Relaxed point defects in AlSi2O6 (P-1)

Each is one defect in a periodic cell, named by the atoms that it adds and removes. Nearby atoms may have rearranged, and its site needn't be the most stable one. Unless it was free, the lattice is the bulk crystal's, which may come from another functional.

One interstitial Al atom (Al9O48Si16, charge +3), relaxed in r2SCAN+rVV10:
73
Lattice="-0.8657 -4.7554 9.1151 -10.4278 -0.0168 0.0526 -5.1949 -9.0594 0.014" pbc="T T T"
Al -6.333 -3.67 0.034
Al -1.51 -0.875 0.01
Al -11.737 -6.805 0.057
Al -9.199 -5.352 0.059
Al -4.125 -5.319 0.142
Al -11.567 -3.633 0.163
O -10.379 -9.17 0.501
O -7.566 -4.886 0.716
O -10.277 -0.39 0.73
O -12.619 -5.274 0.842
O -7.642 -8.66 1.103
O -12.673 -8.244 1.089
O -4.515 -6.8 1.054
O -10.034 -6.717 1.082
O -10.107 -4.038 1.106
O -1.88 -2.296 1.138
O -6.995 -2.229 1.108
O -4.904 -4.02 1.162
Si -7.453 -8.444 2.728
Si -4.791 -6.878 2.697
Si -7.245 -2.283 2.735
Si -12.628 -8.318 2.796
Si -9.989 -6.809 2.787
Si -4.755 -3.885 2.81
Si -9.911 -3.844 2.752
Si -2.064 -2.345 2.784
O -6.274 -7.391 3.024
O -8.716 -2.827 3.079
O -12.265 -9.811 3.246
O -8.878 -7.869 3.234
O -11.483 -7.256 3.201
O -3.493 -2.962 3.164
O -14.086 -7.904 3.317
O -4.549 -5.406 3.315
O -9.614 -5.338 3.305
O -7.13 -9.895 3.35
O -11.291 -3.293 3.371
O -6.114 -3.23 3.376
O -6.779 -8.466 5.823
O -2.592 -6.052 5.783
O -7.843 -6.02 5.844
O -4.175 -3.888 5.849
O -10.249 -10.459 5.919
O -5.031 -10.491 5.938
O -9.518 -3.974 5.911
O -12.851 -11.111 6.029
O -12.073 -8.553 5.977
O -5.212 -6.342 5.993
O -10.418 -6.485 6.131
O -7.636 -10.968 6.157
Si -3.957 -5.409 6.349
Si -14.345 -11.561 6.442
Si -11.71 -10.044 6.432
Si -6.455 -9.916 6.447
Si -6.642 -6.956 6.373
Si -9.121 -11.476 6.481
Si -11.892 -7.023 6.473
Si -9.224 -5.468 6.463
O -6.823 -7.005 8.019
O -3.808 -5.278 7.998
O -14.304 -11.651 8.148
O -9.399 -11.556 8.123
O -11.667 -10.11 8.143
O -6.263 -9.697 8.072
O -12.141 -7.083 8.101
O -9.027 -5.275 8.11
O -11.722 -13.097 8.388
O -1.143 -4.413 8.445
O -8.859 -8.928 8.482
O -3.53 -9.178 8.678
Al -9.78 -13.04 9.034
Al -7.562 -5.685 9.04
Al -15.135 -13.021 9.174

One interstitial Al atom (Al9O48Si16, charge -1), loosely relaxed in r2SCAN+rVV10:
73
Lattice="-0.8657 -4.7554 9.1151 -10.4278 -0.0168 0.0526 -5.1949 -9.0594 0.014" pbc="T T T"
Al -9.228 -8.423 0.042
Al -9.209 -5.342 0.048
Al -3.763 -5.14 0.031
Al -6.264 -3.628 0.038
Al -1.534 -0.881 0.013
Al -6.345 -0.699 0.042
Al -14.211 -8.242 0.068
Al -11.714 -6.795 0.058
Al -11.883 -3.829 0.063
O -7.57 -4.832 0.727
O -15.461 -9.41 0.758
O -12.503 -5.411 0.946
O -7.594 -8.577 1.036
O -4.43 -6.72 0.991
O -10.183 -4.029 1.03
O -7.014 -2.197 1.042
O -10.121 -9.535 1.081
O -12.633 -8.26 1.124
O -9.98 -6.72 1.107
O -4.806 -3.946 1.134
O -1.96 -2.306 1.115
Si -7.392 -8.385 2.634
Si -4.702 -6.804 2.603
Si -9.965 -3.83 2.641
Si -7.262 -2.271 2.641
Si -2.091 -2.3 2.739
Si -12.568 -8.318 2.791
Si -9.949 -6.805 2.774
Si -4.73 -3.824 2.76
O -6.155 -7.402 2.958
O -8.717 -2.873 2.991
O -3.478 -2.937 3.237
O -12.384 -9.836 3.271
O -7.133 -9.843 3.293
O -13.995 -7.783 3.311
O -8.723 -7.714 3.261
O -11.363 -7.375 3.288
O -9.704 -5.3 3.284
O -4.561 -5.345 3.285
O -11.283 -3.207 3.338
O -6.115 -3.199 3.312
O -12.922 -10.959 5.942
O -10.289 -10.554 5.918
O -5.137 -10.617 5.925
O -6.719 -8.483 5.888
O -5.18 -6.334 5.931
O -7.803 -6.081 5.878
O -2.546 -6.056 5.857
O -9.375 -3.985 5.927
O -4.111 -3.919 5.881
O -11.904 -8.5 5.961
O -7.702 -10.925 6.22
O -10.373 -6.406 6.227
Si -11.715 -10.018 6.438
Si -6.568 -6.968 6.429
Si -3.935 -5.438 6.409
Si -14.333 -11.539 6.454
Si -6.467 -9.941 6.55
Si -9.156 -11.519 6.574
Si -11.828 -7.005 6.577
Si -9.12 -5.455 6.573
O -3.858 -5.315 8.035
O -14.301 -11.628 8.12
O -11.653 -10.082 8.107
O -6.261 -9.748 8.147
O -3.742 -8.783 8.103
O -6.7 -6.958 8.053
O -9.429 -11.598 8.186
O -12.079 -7.085 8.176
O -8.907 -5.253 8.185
O -11.78 -12.929 8.288
O -1.094 -4.431 8.438
O -8.822 -8.93 8.475

One interstitial Al atom (Al9O48Si16, charge -3, atomic moments summing to 1.7 μB), loosely relaxed in r2SCAN+rVV10:
73
Lattice="-0.8657 -4.7554 9.1151 -10.4278 -0.0168 0.0526 -5.1949 -9.0594 0.014" pbc="T T T"
Al -3.792 -5.172 0.025
Al -6.494 -3.795 0.044
Al -1.3 -0.78 0.024
Al -9.196 -8.461 0.056
Al -14.361 -8.361 0.078
Al -11.708 -6.824 0.068
Al -9.054 -5.286 0.059
Al -11.874 -3.83 0.067
Al -6.347 -0.762 0.052
O -7.56 -8.551 1.047
O -4.454 -6.742 1.002
O -12.517 -5.419 0.953
O -7.553 -4.967 1.028
O -10.182 -4.033 1.038
O -7.08 -2.227 1.048
O -10.118 -9.567 1.096
O -15.373 -9.506 1.059
O -12.641 -8.271 1.115
O -9.98 -6.737 1.103
O -4.866 -3.975 1.096
O -1.94 -2.284 1.082
Si -7.374 -8.389 2.641
Si -4.707 -6.819 2.607
Si -9.982 -3.851 2.643
Si -7.302 -2.302 2.642
Si -4.762 -3.839 2.707
Si -2.102 -2.303 2.692
Si -12.577 -8.338 2.768
Si -9.947 -6.822 2.755
O -6.126 -7.449 3.033
O -8.729 -2.924 3.056
O -3.486 -2.973 3.17
O -12.44 -9.858 3.262
O -7.195 -9.861 3.299
O -13.958 -7.735 3.333
O -8.702 -7.695 3.261
O -11.335 -7.449 3.281
O -9.784 -5.32 3.307
O -4.604 -5.348 3.277
O -11.302 -3.203 3.325
O -6.111 -3.178 3.31
O -10.321 -10.665 5.919
O -5.15 -10.691 5.936
O -6.661 -8.527 5.898
O -7.785 -6.141 5.911
O -2.548 -6.149 5.874
O -9.308 -4.026 5.931
O -4.058 -3.978 5.908
O -12.944 -10.961 5.971
O -11.846 -8.548 5.986
O -5.175 -6.355 6.013
O -7.725 -10.941 6.166
O -10.358 -6.424 6.182
Si -14.334 -11.583 6.496
Si -11.705 -10.066 6.484
Si -6.558 -7.026 6.49
Si -3.898 -5.488 6.475
Si -9.146 -11.567 6.592
Si -6.479 -9.998 6.557
Si -11.786 -7.045 6.593
Si -9.106 -5.496 6.594
O -14.304 -11.667 8.147
O -11.641 -10.131 8.136
O -3.736 -8.821 8.1
O -6.719 -7.044 8.101
O -3.794 -5.353 8.086
O -9.4 -11.645 8.197
O -6.294 -9.837 8.151
O -8.909 -8.898 8.19
O -12.008 -7.119 8.187
O -8.905 -5.311 8.198
O -1.105 -4.363 8.157
O -11.765 -12.985 8.299

One interstitial Al atom (Al9O48Si16, charge +2, atomic moments summing to 0.8 μB), loosely relaxed in r2SCAN+rVV10:
73
Lattice="-0.8657 -4.7554 9.1151 -10.4278 -0.0168 0.0526 -5.1949 -9.0594 0.014" pbc="T T T"
Al -6.28 -3.677 0.046
Al -1.477 -0.897 0.026
Al -11.735 -6.749 0.109
Al -9.202 -5.315 0.053
Al -3.894 -5.185 0.124
Al -11.757 -3.736 0.164
O -10.347 -9.172 0.534
O -7.566 -4.849 0.74
O -15.454 -9.397 0.777
O -12.552 -5.319 0.92
O -4.449 -6.719 1.016
O -7.607 -8.646 1.108
O -12.652 -8.279 1.091
O -9.959 -6.726 1.085
O -10.159 -4.029 1.068
O -1.929 -2.295 1.149
O -6.976 -2.222 1.11
O -4.827 -3.946 1.163
Si -4.726 -6.814 2.647
Si -7.389 -8.407 2.721
Si -9.943 -3.841 2.701
Si -7.256 -2.291 2.728
Si -12.598 -8.321 2.792
Si -9.945 -6.804 2.783
Si -4.728 -3.839 2.81
Si -2.066 -2.314 2.792
O -6.206 -7.351 2.978
O -8.733 -2.835 3.035
O -11.411 -7.316 3.207
O -3.505 -2.88 3.226
O -7.069 -9.861 3.343
O -12.292 -9.824 3.258
O -14.041 -7.848 3.299
O -8.798 -7.816 3.256
O -4.508 -5.358 3.31
O -9.629 -5.319 3.293
O -11.3 -3.279 3.367
O -6.122 -3.24 3.364
O -2.575 -6.087 5.834
O -10.226 -10.483 5.909
O -5.018 -10.509 5.943
O -6.723 -8.458 5.857
O -7.833 -6.035 5.859
O -9.483 -3.971 5.911
O -4.102 -3.888 5.871
O -12.83 -11.102 5.964
O -12 -8.557 5.988
O -5.207 -6.296 6.005
O -7.607 -10.935 6.177
O -10.41 -6.467 6.163
Si -14.305 -11.552 6.438
Si -11.688 -10.062 6.429
Si -6.616 -6.945 6.401
Si -3.926 -5.41 6.384
Si -9.082 -11.467 6.494
Si -6.409 -9.907 6.503
Si -11.866 -7.044 6.539
Si -9.206 -5.461 6.478
O -6.803 -6.983 8.041
O -3.787 -5.266 8.026
O -14.231 -11.659 8.125
O -9.357 -11.538 8.132
O -11.642 -10.17 8.118
O -6.226 -9.712 8.122
O -9.015 -5.264 8.119
O -3.642 -8.928 8.249
O -12.09 -7.1 8.162
O -11.696 -13.082 8.435
O -6.326 -13.452 8.473
O -8.833 -8.904 8.497
Al -9.763 -13.01 9.061
Al -7.55 -5.655 9.066
Al -15.117 -12.967 9.17

One interstitial Al atom (Al9O48Si16, charge -2, atomic moments summing to 0.9 μB), relaxed in r2SCAN+rVV10:
73
Lattice="-0.8657 -4.7554 9.1151 -10.4278 -0.0168 0.0526 -5.1949 -9.0594 0.014" pbc="T T T"
Al -6.501 -3.802 0.044
Al -1.29 -0.776 0.023
Al -14.367 -8.362 0.076
Al -11.709 -6.822 0.074
Al -9.052 -5.282 0.059
Al -3.843 -5.202 0.063
Al -11.821 -3.799 0.104
O -12.531 -5.395 0.931
O -10.151 -9.512 1.038
O -4.458 -6.744 1.012
O -7.553 -4.971 1.026
O -15.37 -9.509 1.058
O -7.569 -8.564 1.055
O -12.64 -8.27 1.112
O -9.985 -6.736 1.1
O -10.178 -4.031 1.05
O -4.868 -3.977 1.104
O -1.938 -2.283 1.089
O -7.065 -2.226 1.057
Si -4.715 -6.826 2.622
Si -7.378 -8.391 2.653
Si -9.974 -3.848 2.661
Si -4.763 -3.846 2.722
Si -7.299 -2.302 2.655
Si -2.095 -2.305 2.706
Si -12.585 -8.336 2.772
Si -9.95 -6.816 2.759
O -6.145 -7.432 3.035
O -8.733 -2.904 3.061
O -3.497 -2.954 3.163
O -12.407 -9.853 3.26
O -7.182 -9.862 3.306
O -13.975 -7.759 3.335
O -8.725 -7.722 3.257
O -11.354 -7.421 3.268
O -4.585 -5.354 3.284
O -9.757 -5.32 3.31
O -11.307 -3.22 3.333
O -6.115 -3.189 3.317
O -5.126 -10.665 5.94
O -10.306 -10.644 5.915
O -6.671 -8.525 5.892
O -7.782 -6.125 5.904
O -2.544 -6.139 5.866
O -9.333 -4.026 5.927
O -4.073 -3.973 5.901
O -12.924 -10.991 5.982
O -11.878 -8.554 5.99
O -5.167 -6.368 6.021
O -7.705 -10.953 6.161
O -10.357 -6.445 6.175
Si -14.331 -11.589 6.492
Si -11.698 -10.07 6.479
Si -6.471 -9.995 6.546
Si -6.564 -7.023 6.477
Si -3.896 -5.481 6.461
Si -9.136 -11.558 6.573
Si -11.792 -7.047 6.583
Si -9.119 -5.499 6.574
O -11.643 -10.14 8.138
O -6.284 -9.826 8.144
O -3.709 -8.867 8.149
O -6.724 -7.045 8.095
O -3.79 -5.349 8.08
O -14.292 -11.67 8.15
O -9.395 -11.64 8.183
O -8.912 -8.894 8.193
O -12.021 -7.121 8.181
O -8.913 -5.314 8.184
O -1.109 -4.357 8.158
O -11.748 -13.014 8.333
Al -9.998 -13.179 9.131
Al -7.279 -5.553 9.129

One interstitial Si atom (Al8O48Si17, charge +2), loosely relaxed in r2SCAN+rVV10:
73
Lattice="-0.8657 -4.7554 9.1151 -10.4278 -0.0168 0.0526 -5.1949 -9.0594 0.014" pbc="T T T"
Al -4.121 -5.471 0.051
Al -11.434 -3.687 0.091
O -12.806 -4.907 0.264
Si -11.365 -7.436 0.522
O -7.474 -4.897 0.666
O -10.29 -0.47 0.687
O -10.438 -9.036 0.884
O -7.647 -8.684 1.09
O -4.5 -6.868 1.106
O -12.204 -5.981 1.069
O -4.83 -4.087 1.108
O -1.848 -2.366 1.092
O -6.939 -2.231 1.089
O -12.733 -8.405 1.173
O -9.83 -6.731 1.151
O -10.043 -4.066 1.151
Si -7.4 -8.493 2.708
Si -4.734 -6.921 2.735
Si -2.03 -2.401 2.736
Si -7.203 -2.343 2.709
Si -9.878 -3.886 2.783
Si -4.705 -3.939 2.753
Si -12.602 -8.421 2.907
Si -9.872 -6.851 2.873
O -6.211 -7.461 3.038
O -11.38 -7.38 3.141
O -3.463 -2.999 3.127
O -8.671 -2.878 3.078
O -7.08 -9.954 3.307
O -12.256 -9.91 3.336
O -8.765 -7.889 3.336
O -4.497 -5.438 3.314
O -6.079 -3.318 3.315
O -14.028 -7.918 3.414
O -9.593 -5.368 3.384
O -11.273 -3.341 3.369
O -5.16 -10.505 5.773
O -11.983 -8.43 5.803
O -6.848 -8.427 5.813
O -7.796 -5.977 5.848
O -2.56 -5.95 5.778
O -4.204 -3.891 5.842
O -10.349 -10.52 5.86
O -5.162 -6.396 5.924
O -9.4 -3.913 5.87
O -7.732 -10.917 6.188
O -13.021 -10.798 6.159
O -10.385 -6.376 6.178
Si -3.968 -5.401 6.339
Si -11.719 -9.906 6.438
Si -6.512 -9.895 6.398
Si -11.863 -6.948 6.438
Si -6.612 -6.931 6.362
Si -14.443 -11.475 6.46
Si -9.21 -11.477 6.486
Si -9.151 -5.384 6.485
O -6.191 -9.608 8
O -12.247 -7.087 8.038
O -6.704 -6.926 8.022
O -3.91 -5.311 8.003
O -11.993 -12.587 8.115
O -14.781 -11.597 8.079
O -9.439 -11.575 8.127
O -11.45 -9.659 8.056
O -8.958 -5.243 8.129
O -1.179 -4.489 8.418
O -8.753 -8.91 8.451
Al -9.904 -13.092 9.06
Al -15.174 -13.046 9.135
Al -10.005 -10.061 9.116
Al -7.115 -8.387 9.125
Al -2.434 -5.658 9.108
Al -7.417 -5.607 9.069

One interstitial Si atom (Al8O48Si17, charge +4), relaxed in r2SCAN+rVV10:
73
Lattice="-0.8657 -4.7554 9.1151 -10.4278 -0.0168 0.0526 -5.1949 -9.0594 0.014" pbc="T T T"
Al -9.221 -5.377 0.048
Al -6.369 -3.694 0.029
O -10.413 -9.078 0.188
Al -4.187 -5.276 0.176
Al -11.554 -3.552 0.206
O -15.415 -9.42 0.744
O -7.594 -4.907 0.713
O -12.48 -5.475 0.944
O -4.493 -6.786 1.03
O -7.619 -8.672 1.096
O -12.581 -8.117 1.074
O -10.169 -6.718 1.072
O -10.105 -4.04 1.082
O -6.982 -2.233 1.103
O -4.949 -4.003 1.18
O -1.852 -2.241 1.155
Si -7.454 -8.433 2.726
Si -4.794 -6.867 2.681
Si -9.899 -3.828 2.736
Si -7.238 -2.262 2.737
Si -12.609 -8.269 2.808
Si -10.02 -6.791 2.802
Si -4.763 -3.868 2.83
Si -2.056 -2.321 2.802
O -6.282 -7.368 2.997
O -3.484 -2.957 3.147
O -8.715 -2.799 3.058
O -12.243 -9.776 3.189
O -8.899 -7.861 3.174
O -14.095 -7.912 3.272
O -11.491 -7.22 3.29
O -4.546 -5.399 3.305
O -9.585 -5.325 3.267
O -7.136 -9.873 3.374
O -11.28 -3.284 3.359
O -6.112 -3.199 3.399
O -2.566 -6.099 5.747
O -6.744 -8.483 5.788
O -7.825 -6.027 5.842
O -4.135 -3.901 5.843
O -12.815 -11.15 5.924
O -10.209 -10.464 5.939
O -9.524 -3.988 5.933
O -4.979 -10.493 5.983
O -12.057 -8.597 6.023
O -5.194 -6.345 6.002
O -10.39 -6.515 6.142
O -7.595 -10.99 6.162
Si -6.624 -6.977 6.346
Si -3.915 -5.432 6.316
Si -14.286 -11.58 6.41
Si -11.694 -10.103 6.404
Si -6.423 -9.924 6.434
Si -9.082 -11.491 6.479
Si -11.868 -7.052 6.464
Si -9.207 -5.485 6.464
O -6.829 -7.059 7.993
O -3.727 -5.298 7.966
O -14.14 -11.649 8.142
O -9.381 -11.571 8.131
O -11.721 -10.253 8.137
O -6.256 -9.688 8.065
O -12.122 -7.081 8.098
O -9.002 -5.272 8.118
O -11.83 -12.883 8.255
O -6.282 -13.45 8.449
O -8.887 -8.953 8.472
Al -9.683 -13.083 8.98
O -13.893 -9.286 9.001
Al -7.555 -5.763 8.994
Al -2.309 -5.606 9.119
Al -15.083 -12.996 9.164
Si -12.584 -11.561 9.162

One interstitial Si atom (Al8O48Si17, charge -2), loosely relaxed in r2SCAN+rVV10:
73
Lattice="-0.8657 -4.7554 9.1151 -10.4278 -0.0168 0.0526 -5.1949 -9.0594 0.014" pbc="T T T"
Al -6.332 -3.7 0.027
Al -6.361 -0.737 0.031
Al -3.955 -5.469 0.124
Al -9.286 -5.367 0.06
Al -11.858 -3.913 0.139
Al -9.144 -8.341 0.215
Al -1.345 -0.727 0.194
O -7.593 -4.905 0.693
O -12.88 -5.054 0.904
O -10.191 -0.483 0.905
O -6.997 -2.263 1.041
O -1.886 -2.293 1.049
O -10.175 -9.452 1.084
O -12.737 -8.559 1.055
O -4.596 -6.888 1.054
O -9.713 -6.785 1.144
O -10.221 -4.088 1.097
O -4.924 -4.082 1.1
O -7.526 -8.505 1.17
Si -7.254 -2.338 2.642
Si -12.566 -8.441 2.668
Si -4.709 -6.942 2.68
Si -9.969 -3.894 2.699
Si -4.747 -3.941 2.715
Si -2.092 -2.372 2.676
Si -7.39 -8.43 2.791
Si -9.932 -6.88 2.762
O -8.692 -2.973 3.004
O -11.375 -7.455 3.138
O -3.49 -3.024 3.116
O -6.131 -7.513 3.193
O -12.356 -9.923 3.298
O -7.206 -9.945 3.324
O -13.932 -7.849 3.324
O -9.745 -5.372 3.328
O -4.586 -5.441 3.282
O -6.105 -3.279 3.306
O -8.743 -7.783 3.393
O -11.302 -3.255 3.352
O -7.643 -6.128 5.728
O -5.074 -10.617 5.815
O -12.182 -8.562 5.816
O -6.669 -8.555 5.814
O -9.148 -3.924 5.775
O -10.262 -10.412 5.903
O -2.471 -6.094 5.904
O -4.235 -3.869 5.922
O -10.244 -6.202 6.049
O -5.078 -6.418 6.125
O -12.856 -11.033 6.152
O -7.694 -10.95 6.171
Si -6.534 -7.077 6.421
Si -8.889 -5.379 6.403
Si -14.332 -11.549 6.519
Si -11.707 -9.969 6.467
Si -6.42 -10.016 6.475
Si -9.179 -11.445 6.551
Si -13.027 -7.561 6.763
Si -11.555 -5.683 6.831
Si -4.742 -5.034 6.931
O -1.013 -4.328 7.606
O -3.527 -8.343 7.717
O -6.05 -4.505 7.765
O -6.767 -7.097 8.022
O -11.941 -6.9 7.954
O -8.754 -5.257 8.016
O -14.632 -11.634 8.112
O -9.475 -11.556 8.147
O -6.209 -9.772 8.071
O -11.585 -9.747 8.08
O -3.693 -5.219 8.17
O -8.855 -8.972 8.455
Al -15.2 -13.204 9.14

One interstitial Si atom (Al8O48Si17, charge -4), loosely relaxed in r2SCAN+rVV10:
73
Lattice="-0.8657 -4.7554 9.1151 -10.4278 -0.0168 0.0526 -5.1949 -9.0594 0.014" pbc="T T T"
Al -3.835 -5.163 0.03
Al -6.637 -3.846 0.05
Al -1.145 -0.658 0.031
Al -14.548 -8.423 0.071
Al -9.146 -8.422 0.062
Si -11.699 -6.797 0.092
Al -8.863 -5.14 0.06
Al -11.837 -3.759 0.071
Al -6.388 -0.758 0.061
O -10.124 -9.526 1.026
O -7.538 -8.488 1.043
O -4.47 -6.722 0.987
O -12.447 -5.522 0.953
O -10.166 -4.001 1.023
O -7.115 -2.198 1.047
O -12.553 -8.173 1.11
O -10.1 -6.743 1.102
O -4.866 -3.957 1.086
O -1.928 -2.258 1.079
O -15.36 -9.475 1.24
O -7.543 -4.942 1.214
Si -7.364 -8.353 2.638
Si -4.723 -6.808 2.596
Si -9.962 -3.817 2.634
Si -7.31 -2.283 2.641
Si -4.768 -3.819 2.69
Si -2.095 -2.269 2.68
Si -12.573 -8.291 2.764
Si -9.978 -6.792 2.758
O -6.125 -7.429 3.08
O -8.718 -2.909 3.1
O -12.45 -9.819 3.229
O -8.711 -7.651 3.222
O -3.464 -2.983 3.152
O -7.25 -9.829 3.303
O -13.942 -7.676 3.327
O -11.331 -7.44 3.344
O -9.832 -5.291 3.302
O -4.618 -5.329 3.262
O -11.285 -3.158 3.311
O -6.083 -3.107 3.312
O -12.968 -10.904 5.941
O -10.354 -10.672 5.94
O -6.608 -8.496 5.906
O -2.573 -6.157 5.883
O -7.799 -6.123 5.932
O -9.263 -3.997 5.942
O -4.048 -3.938 5.933
O -5.159 -10.681 5.982
O -11.841 -8.527 6.046
O -5.192 -6.292 6.039
O -7.742 -10.892 6.131
O -10.365 -6.382 6.144
Si -14.325 -11.559 6.513
Si -11.721 -10.055 6.509
Si -6.564 -6.998 6.516
Si -3.892 -5.45 6.5
Si -9.141 -11.519 6.615
Si -6.499 -9.972 6.572
Si -11.776 -7.001 6.608
Si -9.123 -5.47 6.612
O -8.914 -8.849 8.013
O -1.119 -4.322 7.974
O -6.729 -7.004 8.118
O -3.797 -5.309 8.104
O -14.22 -11.615 8.169
O -9.395 -11.599 8.226
O -11.726 -10.177 8.165
O -6.316 -9.837 8.165
O -3.724 -8.808 8.18
O -11.968 -7.079 8.203
O -8.923 -5.285 8.221
O -11.844 -12.819 8.313

One interstitial Si atom (Al8O48Si17, charge +1, atomic moments summing to 0.8 μB), relaxed in r2SCAN+rVV10:
73
Lattice="-0.8657 -4.7554 9.1151 -10.4278 -0.0168 0.0526 -5.1949 -9.0594 0.014" pbc="T T T"
Al -6.279 -3.67 0.045
Al -1.515 -0.906 0.023
Al -14.213 -8.27 0.076
Si -11.709 -6.822 0.07
Al -9.204 -5.378 0.062
Al -3.845 -5.199 0.09
Al -11.812 -3.8 0.129
O -7.576 -4.87 0.743
O -15.452 -9.432 0.773
O -12.451 -5.532 0.906
O -10.166 -9.493 0.983
O -7.61 -8.633 1.044
O -4.429 -6.746 0.994
O -10.182 -4.062 1.036
O -6.992 -2.225 1.049
O -12.583 -8.176 1.116
O -10.097 -6.741 1.106
O -1.965 -2.337 1.136
O -4.803 -3.969 1.152
Si -7.406 -8.412 2.648
Si -4.732 -6.83 2.619
Si -9.954 -3.841 2.66
Si -7.262 -2.287 2.655
Si -12.578 -8.304 2.815
Si -9.981 -6.812 2.804
Si -4.737 -3.847 2.792
Si -2.088 -2.323 2.774
O -6.198 -7.391 2.949
O -8.731 -2.854 2.987
O -12.344 -9.83 3.225
O -8.775 -7.77 3.218
O -3.494 -2.936 3.246
O -7.121 -9.862 3.307
O -14.035 -7.839 3.292
O -11.401 -7.343 3.335
O -4.541 -5.374 3.289
O -9.658 -5.315 3.272
O -11.293 -3.258 3.346
O -6.128 -3.224 3.324
O -12.878 -11.066 5.916
O -6.73 -8.524 5.889
O -5.169 -6.386 5.934
O -7.797 -6.087 5.892
O -2.534 -6.106 5.858
O -4.116 -3.952 5.894
O -10.246 -10.563 5.96
O -5.076 -10.617 5.98
O -11.94 -8.576 6.024
O -9.432 -4.03 5.968
O -7.654 -10.994 6.246
O -10.36 -6.492 6.249
Si -14.299 -11.592 6.449
Si -11.704 -10.101 6.436
Si -6.572 -7.005 6.407
Si -3.923 -5.479 6.389
Si -6.445 -9.974 6.55
Si -9.12 -11.555 6.578
Si -11.828 -7.061 6.581
Si -9.137 -5.505 6.577
O -6.695 -6.993 8.046
O -3.856 -5.36 8.029
O -14.181 -11.662 8.147
O -11.701 -10.228 8.135
O -9.422 -11.64 8.203
O -6.243 -9.756 8.153
O -3.69 -8.891 8.21
O -12.096 -7.123 8.187
O -8.907 -5.284 8.201
O -11.829 -12.877 8.356
O -1.084 -4.459 8.442
O -8.831 -8.972 8.478
Al -10.002 -13.185 9.102
Al -7.281 -5.553 9.103

One interstitial Si atom (Al8O48Si17, charge -3, atomic moments summing to 0.8 μB), loosely relaxed in r2SCAN+rVV10:
73
Lattice="-0.8657 -4.7554 9.1151 -10.4278 -0.0168 0.0526 -5.1949 -9.0594 0.014" pbc="T T T"
Al -6.526 -3.805 0.041
Al -6.356 -0.785 0.043
Al -3.986 -5.451 0.132
Al -9.091 -5.259 0.059
Al -11.824 -3.957 0.144
Al -9.155 -8.294 0.201
Al -1.361 -0.739 0.179
O -12.898 -5.049 0.909
O -10.205 -0.473 0.88
O -7.558 -4.975 1.001
O -1.895 -2.301 1.033
O -10.173 -9.428 1.076
O -12.743 -8.559 1.061
O -7.529 -8.503 1.15
O -4.586 -6.892 1.058
O -9.718 -6.741 1.108
O -4.965 -4.073 1.069
O -10.206 -4.032 1.097
O -7.052 -2.249 1.051
Si -7.281 -2.328 2.65
Si -12.555 -8.427 2.668
Si -4.713 -6.937 2.679
Si -9.925 -6.843 2.718
Si -9.974 -3.867 2.696
Si -4.79 -3.937 2.677
Si -2.121 -2.375 2.656
Si -7.396 -8.422 2.766
O -11.357 -7.444 3.118
O -3.52 -3.03 3.083
O -8.728 -2.921 3.058
O -6.114 -7.551 3.193
O -12.354 -9.907 3.304
O -7.248 -9.943 3.299
O -13.917 -7.82 3.33
O -4.621 -5.431 3.272
O -9.773 -5.347 3.325
O -6.122 -3.26 3.306
O -11.328 -3.245 3.344
O -8.735 -7.744 3.363
O -5.068 -10.653 5.821
O -12.12 -8.552 5.837
O -6.635 -8.584 5.83
O -7.647 -6.181 5.767
O -9.082 -3.933 5.797
O -10.262 -10.45 5.898
O -2.462 -6.102 5.889
O -4.235 -3.886 5.924
O -10.247 -6.177 6.034
O -7.682 -10.99 6.116
O -5.092 -6.436 6.147
O -12.851 -10.996 6.176
Si -8.878 -5.398 6.424
Si -14.31 -11.554 6.537
Si -6.424 -10.054 6.481
Si -11.672 -9.965 6.506
Si -6.536 -7.12 6.479
Si -9.161 -11.457 6.552
Si -12.994 -7.563 6.766
Si -11.556 -5.659 6.816
Si -4.756 -5.043 6.934
O -1.01 -4.297 7.571
O -3.492 -8.361 7.705
O -6.064 -4.506 7.755
O -11.938 -6.863 7.951
O -8.761 -5.27 8.035
O -14.612 -11.64 8.127
O -9.421 -11.575 8.149
O -11.546 -9.755 8.112
O -6.228 -9.844 8.072
O -6.755 -7.138 8.077
O -8.893 -8.899 8.176
O -3.703 -5.23 8.163
Al -15.189 -13.197 9.145
